Relaxed structures: I4/mcm Mo5Si3(100) on Fd-3m TiW(100) [bcc (100)]

2 cells of Mo5Si3(100) on 5 of TiW(100), with [001] along [01-3]; the film is strained by +4.1% and +2.5% in the plane and −1.8% along its normal. The learned potential PET-MAD placed the film on the substrate, for up to three pairs of terminations. DFT then relaxed up to 6 Å on each side of the interface, with the rest of the substrate held and the rest of the film rigid, and the same atoms of each slab alone.

The interface (60 Mo, 36 Si, 40 Ti and 40 W atoms), relaxed in r2SCAN+rVV10:
176
Lattice="4.4839 8.9677 0 -8.9677 4.4839 0 0 0 40.32" pbc="T T F"
Ti -6.72 4.485 7.273
Ti -2.236 4.485 7.273
Ti -6.72 8.969 7.273
Ti -2.236 8.969 7.273
Ti 2.248 8.969 7.273
W -0.001 2.241 7.521
W -4.485 6.725 7.521
W -0.001 6.725 7.521
W -4.485 11.209 7.521
W -0.001 11.209 7.521
W 0 -0.001 8.872
Ti -2.242 2.241 8.852
W -4.483 4.483 8.872
W 0 4.483 8.872
Ti -6.726 6.724 8.852
Ti -2.242 6.724 8.852
Ti 2.242 6.724 8.852
W -4.484 8.966 8.872
W 0 8.966 8.872
Ti -2.242 11.208 8.852
Ti -0.003 2.242 10.442
Ti -4.487 6.726 10.442
Ti -0.003 6.726 10.442
Ti -4.487 11.21 10.442
Ti -0.003 11.21 10.442
W -6.726 4.483 10.481
W -2.242 4.483 10.481
W 2.242 4.483 10.481
W -2.242 8.967 10.481
W 2.242 8.967 10.481
Ti 0 0 12.05
W -2.242 2.242 12.05
Ti -4.484 4.484 12.05
Ti 0 4.484 12.05
W -6.726 6.726 12.05
W -2.242 6.726 12.05
W 2.242 6.726 12.05
Ti -4.484 8.968 12.05
Ti 0 8.968 12.05
W -2.242 11.21 12.05
W -4.452 2.239 13.623
W -0.027 2.261 13.606
Ti -6.718 4.459 13.603
Ti 2.23 4.513 13.621
W -4.446 6.719 13.605
W -0.001 6.734 13.647
Ti -2.199 8.951 13.637
W -4.482 11.213 13.568
Ti -2.229 4.485 13.684
Ti 2.189 8.999 13.656
W -0.05 0.048 15.133
Ti -6.693 6.748 15.097
W -4.433 4.432 15.204
Ti 2.197 6.817 15.22
W -4.446 8.923 15.154
Ti -2.105 11.116 15.21
W -0.035 4.527 15.251
Ti -2.198 6.754 15.309
W 0.013 8.993 15.328
Ti -2.329 2.217 15.375
W -6.706 4.452 16.528
W 2.227 4.577 16.629
Ti -4.469 11.241 16.556
Ti 0.013 2.296 16.714
W -2.279 8.924 16.813
W -2.256 4.473 16.918
Ti -4.387 6.493 16.852
W 2.289 8.976 16.899
Ti 0.084 6.781 16.962
Ti -4.401 2.518 17.361
W -6.64 6.859 17.999
Ti -8.717 4.52 18.232
Ti -4.735 8.924 18.216
W -2.543 11.173 18.219
W 2.701 6.817 18.375
Ti -0.17 4.439 18.502
W -2.058 6.78 18.467
W -1.88 2.065 18.599
Ti -0.254 9.068 18.613
Ti -5.678 4.652 18.953
Mo -3.173 4.131 19.795
Mo 0.743 6.949 19.944
Mo 0.843 2.021 19.961
Mo -3.193 9.195 19.97
Si -5.73 7.798 20.409
Mo 3.185 8.811 20.446
Si -3.55 6.606 20.487
Mo -1.165 11.266 20.515
Mo -3.5 12.297 20.534
Si 1.092 4.537 20.623
Si -1.245 5.58 20.628
Mo 1.051 10.143 20.605
Mo -5.732 10.364 21.217
Mo -1.19 3.033 21.262
Mo -1.297 8.152 21.299
Mo -5.632 5.269 21.395
Si -3.854 3.24 22.129
Si -8.405 5.334 22.143
Si 1.392 8.017 22.142
Si -3.087 10.315 22.166
Mo -4.226 7.979 22.626
Mo -2.703 5.491 22.694
Mo 0.236 5.726 22.745
Mo -7.192 7.659 22.66
Mo -0.451 9.959 23.148
Mo -2.003 1.217 23.158
Mo -6.486 3.487 23.174
Mo -4.958 12.155 23.166
Si -0.864 3.521 23.698
Si -5.343 5.822 23.733
Si -1.611 7.658 23.713
Si -6.057 9.847 23.66
Mo -3.596 3.67 24.573
Mo -8.065 5.917 24.566
Mo 1.138 7.509 24.578
Mo -3.362 9.747 24.574
Mo 1.016 4.47 25.262
Mo -1.226 5.591 25.279
Mo -3.468 6.712 25.262
Mo -5.71 7.833 25.279
Si 3.254 8.952 25.269
Si 1.012 10.074 25.267
Si -1.23 11.194 25.269
Si -3.472 12.316 25.267
Mo -1.344 2.558 25.979
Mo -5.828 4.8 25.979
Mo -1.112 8.619 25.98
Mo -5.596 10.861 25.98
Si -3.126 4.658 26.85
Si -7.61 6.9 26.85
Si 0.678 6.521 26.851
Si -3.806 8.763 26.851
Mo -4.237 2.368 27.401
Mo -8.721 4.61 27.401
Mo 1.782 8.816 27.404
Mo -2.702 11.058 27.404
Mo -0.459 4.327 27.862
Mo -4.943 6.569 27.862
Mo -1.998 6.854 27.863
Mo -6.481 9.096 27.863
Si -1.603 2.036 28.387
Si -6.087 4.278 28.387
Si -0.844 9.139 28.387
Si -5.327 11.381 28.387
Mo -3.383 4.089 29.292
Mo -7.867 6.331 29.292
Mo 0.921 7.088 29.296
Mo -3.563 9.33 29.296
Si 1.008 4.473 29.95
Si -3.476 6.714 29.95
Si -1.236 5.588 29.95
Si -5.72 7.83 29.95
Mo 3.259 8.949 30.001
Mo 1.017 10.069 30.005
Mo -1.225 11.191 30.001
Mo -3.467 12.311 30.005
Mo -1.13 2.981 30.675
Mo -5.614 5.223 30.675
Mo -1.329 8.194 30.671
Mo -5.813 10.436 30.671
Si -3.833 3.164 31.691
Si -8.317 5.406 31.691
Si 1.394 8.008 31.697
Si -3.09 10.25 31.697
Mo -2.688 5.505 32.015
Mo 0.205 5.685 32.016
Mo -7.172 7.746 32.015
Mo -4.279 7.927 32.016
Mo -1.945 1.327 32.389
Mo -6.428 3.569 32.389
Mo -0.488 9.849 32.386
Mo -4.972 12.091 32.386
Si -0.846 3.604 33.089
Si -5.33 5.846 33.089
Si -1.641 7.597 33.083
Si -6.125 9.839 33.083

The strained slab of I4/mcm Mo5Si3(100) alone (60 Mo and 36 Si atoms), relaxed in r2SCAN+rVV10:
96
Lattice="4.4839 8.9677 0 -8.9677 4.4839 0 0 0 26.88" pbc="T T F"
Mo -3.322 4.195 7.028
Mo -7.806 6.437 7.029
Mo 0.907 7.051 7.028
Mo -3.577 9.293 7.027
Si 1.03 4.501 7.166
Si -1.21 5.626 7.164
Si -3.454 6.744 7.166
Si -5.693 7.867 7.164
Mo 3.272 8.986 7.54
Mo 1.031 10.109 7.541
Mo -1.211 11.228 7.54
Mo -3.453 12.351 7.541
Mo -1.091 3.064 8.101
Mo -5.574 5.306 8.101
Mo -1.333 8.186 8.098
Mo -5.816 10.427 8.098
Si -3.853 3.15 9.099
Si -8.337 5.392 9.099
Si 1.427 8.102 9.099
Si -3.056 10.343 9.099
Mo -2.673 5.495 9.412
Mo 0.255 5.755 9.411
Mo -7.157 7.737 9.411
Mo -4.229 7.997 9.412
Mo -1.951 1.343 10.006
Mo -6.435 3.585 10.006
Mo -0.472 9.908 10.006
Mo -4.956 12.15 10.006
Si -0.829 3.601 10.524
Si -5.313 5.842 10.524
Si -1.592 7.65 10.523
Si -6.076 9.892 10.523
Mo -3.557 3.735 11.44
Mo -8.04 5.977 11.44
Mo 1.133 7.515 11.44
Mo -3.351 9.757 11.44
Mo 1.033 4.505 12.095
Mo -1.209 5.625 12.111
Mo -3.451 6.746 12.095
Mo -5.693 7.867 12.111
Si 3.271 8.987 12.102
Si 1.029 10.109 12.1
Si -1.213 11.229 12.102
Si -3.455 12.351 12.1
Mo -1.327 2.593 12.812
Mo -5.811 4.835 12.812
Mo -1.095 8.654 12.812
Mo -5.579 10.896 12.812
Si -3.109 4.692 13.683
Si 0.695 6.556 13.684
Si -7.593 6.934 13.683
Si -3.789 8.798 13.684
Mo -4.22 2.403 14.234
Mo -8.704 4.644 14.234
Mo 1.799 8.851 14.237
Mo -2.685 11.092 14.237
Mo -0.442 4.362 14.694
Mo -4.926 6.603 14.694
Mo -1.981 6.888 14.696
Mo -6.464 9.13 14.696
Si -1.586 2.071 15.22
Si -6.07 4.313 15.22
Si -0.827 9.174 15.219
Si -5.31 11.416 15.219
Mo -3.366 4.124 16.125
Mo -7.85 6.366 16.125
Mo 0.938 7.123 16.129
Mo -3.546 9.365 16.129
Si 1.024 4.507 16.783
Si -1.219 5.623 16.783
Si -3.459 6.749 16.783
Si -5.703 7.865 16.783
Mo 3.275 8.983 16.834
Mo 1.034 10.104 16.837
Mo -1.209 11.225 16.834
Mo -3.45 12.346 16.837
Mo -1.113 3.016 17.508
Mo -5.597 5.258 17.508
Mo -1.312 8.229 17.504
Mo -5.796 10.471 17.504
Si -3.816 3.199 18.523
Si -8.3 5.441 18.523
Si 1.411 8.043 18.53
Si -3.073 10.285 18.53
Mo -2.671 5.539 18.848
Mo 0.222 5.72 18.848
Mo -7.155 7.781 18.848
Mo -4.262 7.962 18.848
Mo -1.928 1.361 19.222
Mo -6.412 3.603 19.222
Mo -0.471 9.883 19.219
Mo -4.955 12.125 19.219
Si -0.829 3.638 19.922
Si -5.313 5.88 19.922
Si -1.624 7.632 19.916
Si -6.108 9.874 19.916

The interface (60 Mo, 36 Si, 40 Ti and 40 W atoms), relaxed in r2SCAN+rVV10:
176
Lattice="4.4839 8.9677 0 -8.9677 4.4839 0 0 0 38.4" pbc="T T F"
Ti -6.72 4.485 6.575
Ti -2.236 4.485 6.575
Ti -6.72 8.969 6.575
Ti -2.236 8.969 6.575
Ti 2.248 8.969 6.575
W -0.001 2.241 6.824
W -4.485 6.725 6.824
W -0.001 6.725 6.824
W -4.485 11.209 6.824
W -0.001 11.209 6.824
W 0 -0.001 8.174
Ti -2.242 2.241 8.155
W -4.483 4.483 8.174
W 0 4.483 8.174
Ti -6.726 6.724 8.155
Ti -2.242 6.724 8.155
Ti 2.242 6.724 8.155
W -4.484 8.966 8.174
W 0 8.966 8.174
Ti -2.242 11.208 8.155
Ti -0.003 2.242 9.745
Ti -4.487 6.726 9.745
Ti -0.003 6.726 9.745
Ti -4.487 11.21 9.745
Ti -0.003 11.21 9.745
W -6.726 4.483 9.784
W -2.242 4.483 9.784
W 2.242 4.483 9.784
W -2.242 8.967 9.784
W 2.242 8.967 9.784
Ti 0 0 11.352
W -2.242 2.242 11.352
Ti -4.484 4.484 11.352
Ti 0 4.484 11.352
W -6.726 6.726 11.352
W -2.242 6.726 11.352
W 2.242 6.726 11.352
Ti -4.484 8.968 11.352
Ti 0 8.968 11.352
W -2.242 11.21 11.352
W 0.004 2.243 12.914
W -4.499 2.251 12.905
Ti -6.739 4.485 12.947
Ti -2.237 4.49 12.915
W -4.491 6.718 12.919
W -0.002 6.728 12.912
Ti -6.721 8.96 12.943
Ti -2.258 8.977 12.937
Ti 2.249 8.965 12.913
W -4.48 11.203 12.925
Ti -2.237 2.284 14.49
W -4.498 4.487 14.519
W 0.013 4.496 14.514
Ti -2.26 6.732 14.514
Ti 2.246 6.716 14.517
W -4.489 8.966 14.535
W -0.027 8.953 14.489
Ti -2.279 11.235 14.544
W -4.48 13.437 14.531
Ti -6.729 6.708 14.551
W 2.273 8.954 15.981
Ti -0.063 11.197 15.996
Ti 0.019 2.229 16.112
W 2.218 4.503 16.111
W -2.257 4.555 16.065
Ti -4.485 6.659 16.126
Ti -0.008 6.716 16.122
W -2.226 8.986 16.096
W -6.763 4.434 16.153
Ti -4.501 11.266 16.178
W -2.231 2.304 17.327
W -6.769 6.683 17.573
Ti -4.454 8.936 17.55
Ti 0.191 8.966 17.578
Ti -0.061 4.513 17.726
W -2.212 6.735 17.669
W 2.237 6.822 17.698
Ti -4.484 4.209 17.841
W -2.28 11.325 17.763
Ti 4.321 8.841 17.989
Si -0.028 2.185 18.798
Si -4.579 6.49 18.834
Si -2.292 9.098 18.781
Si -6.589 9.162 18.84
Mo 0.04 6.619 19.371
Mo -4.536 11.179 19.436
Mo -2.388 4.716 19.468
Mo -6.737 4.351 19.627
Mo -2.361 1.818 19.74
Mo -0.1 9.534 19.849
Mo -6.957 7.15 20.179
Si 2.172 8.151 20.182
Mo -4.356 8.572 20.169
Si -4.506 3.177 20.343
Si -0.139 4.039 20.435
Si -2.186 7.264 20.437
Mo -0.366 0.99 21.2
Mo 1.936 5.572 21.238
Mo -2.062 10.299 21.23
Mo -4.262 5.732 21.277
Si -3.447 12.37 21.817
Mo -2.308 3.422 22.023
Si -6.784 5.57 22.043
Mo 0.015 7.879 21.996
Si -4.557 10.184 22.047
Mo -1.163 5.657 22.062
Mo 1.086 10.137 22.12
Si -5.658 7.885 22.156
Mo 0.725 3.286 22.73
Mo -5.378 3.494 22.704
Mo 2.996 7.796 22.666
Mo -3.069 8.008 22.748
Si -1.301 1.561 23.566
Si -3.257 5.267 23.576
Si 0.921 6.029 23.567
Si -1.031 9.728 23.564
Mo -8.037 4.88 24.139
Mo -5.517 6.415 24.136
Mo -5.795 9.364 24.139
Mo -3.275 10.899 24.136
Mo -3.558 2.637 24.596
Mo -1.031 4.176 24.598
Mo -1.316 7.121 24.596
Mo 1.211 8.659 24.598
Si 1.258 3.061 25.149
Si -5.849 3.744 25.149
Si 3.5 7.545 25.149
Si -3.608 8.228 25.149
Mo -0.842 1.28 26.021
Mo -3.75 5.533 26.021
Mo 1.399 5.764 26.021
Mo -1.508 10.017 26.021
Si -2.296 3.408 26.732
Mo -6.778 5.646 26.724
Si -1.174 5.65 26.73
Mo -5.657 7.888 26.741
Si -0.054 7.892 26.732
Mo -4.536 10.13 26.724
Si 1.068 10.134 26.73
Mo -3.415 12.372 26.741
Mo -4.874 3.294 27.409
Mo 0.283 3.519 27.411
Mo -2.633 7.777 27.409
Mo 2.525 8.003 27.411
Si 0.141 0.792 28.334
Si 2.383 5.276 28.334
Si -4.731 6.016 28.338
Si -2.489 10.5 28.338
Mo -2.128 1.924 28.831
Mo -2.457 4.892 28.832
Mo 0.114 6.408 28.831
Mo -0.215 9.376 28.832
Mo -6.691 4.204 29.391
Mo -6.87 7.093 29.389
Mo -4.449 8.688 29.391
Mo -4.628 11.577 29.389
Si -4.332 3.022 29.766
Si -0.259 3.791 29.768
Si -2.09 7.506 29.766
Si 1.983 8.275 29.768
Mo -0.361 1.042 30.776
Mo 1.88 5.526 30.776
Mo -4.229 5.771 30.781
Mo -1.987 10.254 30.781
Mo -2.297 3.405 31.295
Mo -1.174 5.651 31.294
Mo -0.055 7.889 31.295
Mo 1.068 10.135 31.294
Si -6.779 5.648 31.607
Si -5.661 7.889 31.604
Si -4.537 10.132 31.607
Si -3.419 12.373 31.604
Mo 0.697 3.308 31.87
Mo -5.292 3.497 31.872
Mo 2.939 7.792 31.87
Mo -3.05 7.981 31.872

The strained slab of I4/mcm Mo5Si3(100) alone (60 Mo and 36 Si atoms), relaxed in r2SCAN+rVV10:
96
Lattice="4.4839 8.9677 0 -8.9677 4.4839 0 0 0 26.88" pbc="T T F"
Si 0.234 0.722 6.947
Si 2.482 5.211 6.946
Si -4.878 6.092 6.945
Si -2.642 10.566 6.946
Mo -1.993 1.828 7.631
Mo -2.659 4.967 7.631
Mo 0.253 6.313 7.63
Mo -0.42 9.45 7.629
Mo -6.667 4.177 8.018
Mo -6.944 7.116 8.019
Mo -4.423 8.658 8.019
Mo -4.707 11.602 8.018
Si -4.33 2.999 8.383
Si -0.322 3.795 8.382
Si -2.087 7.482 8.382
Si 1.919 8.28 8.383
Mo -0.429 1.058 9.374
Mo 1.813 5.54 9.374
Mo -4.215 5.753 9.372
Mo -1.973 10.238 9.373
Mo -2.326 3.393 10.053
Si -6.805 5.641 10.075
Mo -1.207 5.637 10.053
Si -5.689 7.886 10.075
Mo -0.084 7.878 10.053
Si -4.563 10.125 10.074
Mo 1.035 10.121 10.054
Si -3.448 12.371 10.074
Mo 0.687 3.295 10.757
Mo -5.339 3.501 10.756
Mo 2.929 7.779 10.758
Mo -3.096 7.984 10.756
Si -3.255 5.255 11.65
Si -1.4 1.532 11.651
Si 0.842 6.016 11.65
Si -1.013 9.739 11.65
Mo -8.068 4.872 12.181
Mo -5.548 6.407 12.178
Mo -5.826 9.356 12.181
Mo -3.306 10.891 12.178
Mo -3.589 2.629 12.639
Mo -1.062 4.168 12.64
Mo -1.347 7.113 12.639
Mo 1.179 8.651 12.64
Si 1.227 3.053 13.192
Si -5.88 3.736 13.191
Si 3.469 7.537 13.192
Si -3.639 8.22 13.191
Mo -0.873 1.272 14.063
Mo -3.781 5.524 14.063
Mo 1.368 5.756 14.063
Mo -1.539 10.008 14.063
Si -2.327 3.4 14.774
Mo -6.809 5.638 14.766
Si -1.205 5.642 14.772
Mo -5.688 7.88 14.783
Si -0.085 7.884 14.774
Mo -4.567 10.121 14.766
Si 1.037 10.126 14.772
Mo -3.446 12.364 14.783
Mo -4.905 3.286 15.451
Mo 0.252 3.511 15.453
Mo -2.663 7.769 15.451
Mo 2.494 7.995 15.453
Si 0.11 0.784 16.377
Si 2.352 5.268 16.377
Si -4.762 6.008 16.38
Si -2.52 10.492 16.38
Mo -2.159 1.916 16.873
Mo -2.488 4.884 16.874
Mo 0.083 6.4 16.873
Mo -0.246 9.368 16.874
Mo -6.722 4.196 17.434
Mo -6.901 7.085 17.431
Mo -4.48 8.68 17.434
Mo -4.659 11.569 17.431
Si -4.363 3.014 17.808
Si -0.29 3.783 17.81
Si -2.121 7.498 17.808
Si 1.952 8.267 17.81
Mo -0.393 1.034 18.818
Mo 1.849 5.518 18.818
Mo -4.259 5.762 18.823
Mo -2.018 10.246 18.823
Mo -2.328 3.397 19.337
Mo -1.205 5.643 19.336
Mo -0.086 7.881 19.337
Mo 1.037 10.127 19.336
Si -6.81 5.64 19.649
Si -5.692 7.881 19.647
Si -4.568 10.124 19.649
Si -3.45 12.364 19.647
Mo 0.666 3.3 19.912
Mo -5.323 3.489 19.914
Mo 2.908 7.783 19.912
Mo -3.081 7.973 19.914

The interface (60 Mo, 36 Si, 40 Ti and 40 W atoms), relaxed in r2SCAN+rVV10:
176
Lattice="4.4839 8.9677 0 -8.9677 4.4839 0 0 0 40.32" pbc="T T F"
Ti -6.72 4.485 6.974
Ti -2.236 4.485 6.974
Ti -6.72 8.969 6.974
Ti -2.236 8.969 6.974
Ti 2.248 8.969 6.974
W -0.001 2.241 7.223
W -4.485 6.725 7.223
W -0.001 6.725 7.223
W -4.485 11.209 7.223
W -0.001 11.209 7.223
W 0 -0.001 8.573
Ti -2.242 2.241 8.554
W -4.483 4.483 8.573
W 0 4.483 8.573
Ti -6.726 6.724 8.554
Ti -2.242 6.724 8.554
Ti 2.242 6.724 8.554
W -4.484 8.966 8.573
W 0 8.966 8.573
Ti -2.242 11.208 8.554
Ti -0.003 2.242 10.144
Ti -4.487 6.726 10.144
Ti -0.003 6.726 10.144
Ti -4.487 11.21 10.144
Ti -0.003 11.21 10.144
W -6.726 4.483 10.183
W -2.242 4.483 10.183
W 2.242 4.483 10.183
W -2.242 8.967 10.183
W 2.242 8.967 10.183
Ti 0 0 11.752
W -2.242 2.242 11.752
Ti -4.484 4.484 11.752
Ti 0 4.484 11.752
W -6.726 6.726 11.752
W -2.242 6.726 11.752
W 2.242 6.726 11.752
Ti -4.484 8.968 11.752
Ti 0 8.968 11.752
W -2.242 11.21 11.752
W -4.478 2.285 13.322
W 0.012 2.264 13.307
W -0.044 6.733 13.283
Ti -6.706 8.948 13.315
Ti 2.236 8.992 13.303
W -4.433 11.23 13.312
Ti -6.691 4.506 13.374
Ti -2.28 4.54 13.361
W -4.49 6.753 13.371
Ti -2.259 9.001 13.376
Ti 2.258 6.7 14.749
W -8.875 4.533 14.848
W -0.065 9.045 14.829
Ti -2.21 2.404 14.852
W -0.04 4.495 14.887
W -4.495 4.587 15.033
Ti -6.75 6.761 15.032
Ti -2.341 6.793 14.988
W -4.449 9.015 14.976
Ti -2.126 11.277 15.037
W 2.278 9.047 16.126
Ti -0.112 6.787 16.324
W 2.261 4.541 16.357
W -6.74 4.599 16.571
W -2.323 4.619 16.621
W -2.336 9.033 16.558
Ti -4.375 11.353 16.55
Ti -0.291 2.103 16.794
Ti -4.121 2.454 16.752
Ti -4.478 6.872 16.786
W 2.267 6.843 17.633
Ti 0.021 4.597 17.846
Ti -0.042 9.077 17.777
W -6.855 6.831 17.992
W -2.24 11.319 18.059
Ti -4.796 4.722 18.479
Mo -2.298 6.704 18.536
Mo -4.366 9.309 18.489
W 2.314 9.444 18.661
Ti -8.49 4.618 18.875
W -2.138 3.267 19.006
Mo 0.407 7.127 19.299
Mo 2.044 4.77 19.356
Ti -0.152 11.186 19.53
Si -1.793 9.114 19.647
Si -4.909 7.12 19.664
Si 3.231 7.083 19.926
Si -0.766 5.056 20.12
Mo -3.153 11.269 20.623
Mo 1.062 2.854 20.695
Mo -3.428 5.152 20.785
Mo 1.21 9.002 20.945
Si -1.056 1.475 21.197
Si -5.545 3.778 21.371
Si -7.759 4.846 21.391
Mo -3.352 8.19 21.416
Si -3.246 2.66 21.532
Mo -1.118 7.123 21.547
Mo -5.517 9.386 21.491
Mo 1.216 6.032 21.639
Mo -5.678 6.327 22.116
Mo 3.575 7.918 22.24
Mo -0.996 10.151 22.178
Mo -1.145 3.985 22.26
Si 1.592 3.872 23.032
Si -3.631 10.292 23
Si -2.987 6.188 23.06
Si 0.717 8.053 23.14
Mo -2.5 1.345 23.573
Mo 0.379 1.621 23.556
Mo -7.011 3.62 23.587
Mo -4.098 3.882 23.6
Mo -0.33 5.832 24.108
Mo 2.661 6.139 24.093
Mo -4.779 8.125 24.062
Mo -1.863 8.383 24.074
Si -1.433 3.534 24.643
Si -5.941 5.824 24.574
Si 3.782 8.449 24.631
Si -0.688 10.674 24.604
Mo 1.289 3.424 25.474
Mo -3.195 5.666 25.474
Mo 1.057 8.573 25.474
Mo -3.426 10.815 25.474
Mo -1.067 1.517 26.194
Mo -3.308 2.638 26.177
Mo -5.55 3.759 26.194
Mo -7.792 4.88 26.177
Si 1.171 6 26.182
Si -1.07 7.12 26.184
Si -3.313 8.242 26.182
Si -5.554 9.362 26.184
Mo -0.953 4.545 26.895
Mo -5.437 6.787 26.895
Mo 3.299 7.452 26.894
Mo -1.185 9.694 26.894
Si 0.837 2.447 27.767
Si -3.647 4.689 27.767
Si 1.517 9.551 27.765
Si -2.967 11.793 27.765
Mo 1.932 4.721 28.293
Mo -2.552 6.963 28.293
Mo 0.412 7.284 28.293
Mo -4.072 9.526 28.293
Mo -0.272 0.314 28.817
Mo -4.756 2.556 28.817
Mo -1.865 2.715 28.82
Mo -6.348 4.957 28.82
Si -0.698 5.049 29.266
Si 3.05 6.948 29.266
Si -5.182 7.291 29.266
Si -1.433 9.19 29.266
Mo 1.044 2.938 30.235
Mo -3.44 5.18 30.235
Mo 1.294 9.057 30.232
Mo -3.19 11.299 30.232
Mo 1.175 5.996 30.844
Mo -1.069 7.118 30.844
Mo -3.309 8.238 30.844
Mo -5.552 9.36 30.844
Si -1.069 1.513 31.081
Si -3.312 2.635 31.075
Si -5.553 3.755 31.081
Si -7.796 4.877 31.075
Mo -1.146 4.157 31.535
Mo -5.63 6.399 31.535
Mo 3.493 7.842 31.534
Mo -0.991 10.084 31.534
Si 1.52 3.883 32.54
Si -2.964 6.125 32.54
Si 0.831 8.102 32.534
Si -3.653 10.344 32.534
Mo -0.265 5.936 33.141
Mo 2.604 6.059 33.141
Mo -4.748 8.177 33.141
Mo -1.879 8.301 33.141

The strained slab of I4/mcm Mo5Si3(100) alone (60 Mo and 36 Si atoms), relaxed in r2SCAN+rVV10:
96
Lattice="4.4839 8.9677 0 -8.9677 4.4839 0 0 0 28" pbc="T T F"
Mo 1.931 5.07 7.097
Mo -2.553 7.312 7.097
Mo 0.399 7.61 7.096
Mo -4.085 9.852 7.096
Si -0.726 5.358 7.597
Si 3.058 7.32 7.598
Si -5.21 7.6 7.597
Si -1.426 9.562 7.598
Mo 1.08 3.363 8.689
Mo -3.404 5.605 8.689
Mo 1.253 9.314 8.689
Mo -3.231 11.556 8.689
Si -1.076 1.854 9.108
Si -3.318 2.976 9.103
Si -5.56 4.096 9.108
Si -7.801 5.218 9.103
Mo 1.166 6.338 9.322
Mo -1.076 7.459 9.321
Mo -3.317 8.58 9.321
Mo -5.559 9.701 9.321
Mo -1.196 4.418 9.967
Mo -5.68 6.659 9.967
Mo 3.528 8.259 9.969
Mo -0.956 10.501 9.969
Si 1.548 4.3 10.915
Si -2.935 6.542 10.915
Si 0.783 8.378 10.915
Si -3.701 10.62 10.915
Mo -2.53 1.753 11.391
Mo 0.379 1.956 11.39
Mo -7.014 3.995 11.391
Mo -4.104 4.198 11.39
Mo -0.32 6.169 11.901
Mo 2.652 6.509 11.902
Mo -4.804 8.411 11.901
Mo -1.832 8.751 11.902
Si -1.447 3.895 12.418
Si -5.931 6.136 12.418
Si 3.781 8.784 12.42
Si -0.703 11.026 12.42
Mo 1.281 3.763 13.292
Mo -3.202 6.005 13.292
Mo 1.05 8.912 13.292
Mo -3.434 11.154 13.292
Mo -1.074 1.856 14.012
Mo -3.316 2.977 13.995
Mo -5.558 4.098 14.012
Mo -7.799 5.219 13.995
Si 1.164 6.339 14.001
Si -1.078 7.459 14.003
Si -3.32 8.581 14.001
Si -5.562 9.701 14.003
Mo -0.96 4.884 14.713
Mo -5.444 7.126 14.713
Mo 3.292 7.791 14.712
Mo -1.192 10.033 14.712
Si 0.83 2.786 15.585
Si -3.654 5.028 15.585
Si 1.51 9.89 15.583
Si -2.974 12.132 15.583
Mo 1.924 5.06 16.112
Mo -2.559 7.302 16.112
Mo 0.404 7.624 16.111
Mo -4.079 9.866 16.111
Mo -0.28 0.653 16.636
Mo -4.763 2.895 16.636
Mo -1.872 3.054 16.638
Mo -6.356 5.296 16.638
Si -0.705 5.388 17.084
Si 3.043 7.287 17.084
Si -5.189 7.63 17.084
Si -1.441 9.529 17.084
Mo 1.036 3.277 18.053
Mo -3.447 5.519 18.053
Mo 1.287 9.396 18.05
Mo -3.197 11.638 18.05
Mo 1.167 6.335 18.662
Mo -1.076 7.457 18.663
Mo -3.316 8.577 18.662
Mo -5.56 9.699 18.663
Si -1.076 1.852 18.899
Si -3.32 2.975 18.894
Si -5.56 4.095 18.899
Si -7.803 5.217 18.894
Mo -1.153 4.496 19.353
Mo -5.637 6.738 19.353
Mo 3.485 8.182 19.352
Mo -0.999 10.424 19.352
Si 1.513 4.223 20.358
Si -2.971 6.465 20.358
Si 0.824 8.441 20.352
Si -3.66 10.683 20.352
Mo -0.272 6.275 20.959
Mo 2.597 6.399 20.959
Mo -4.756 8.517 20.959
Mo -1.887 8.641 20.959
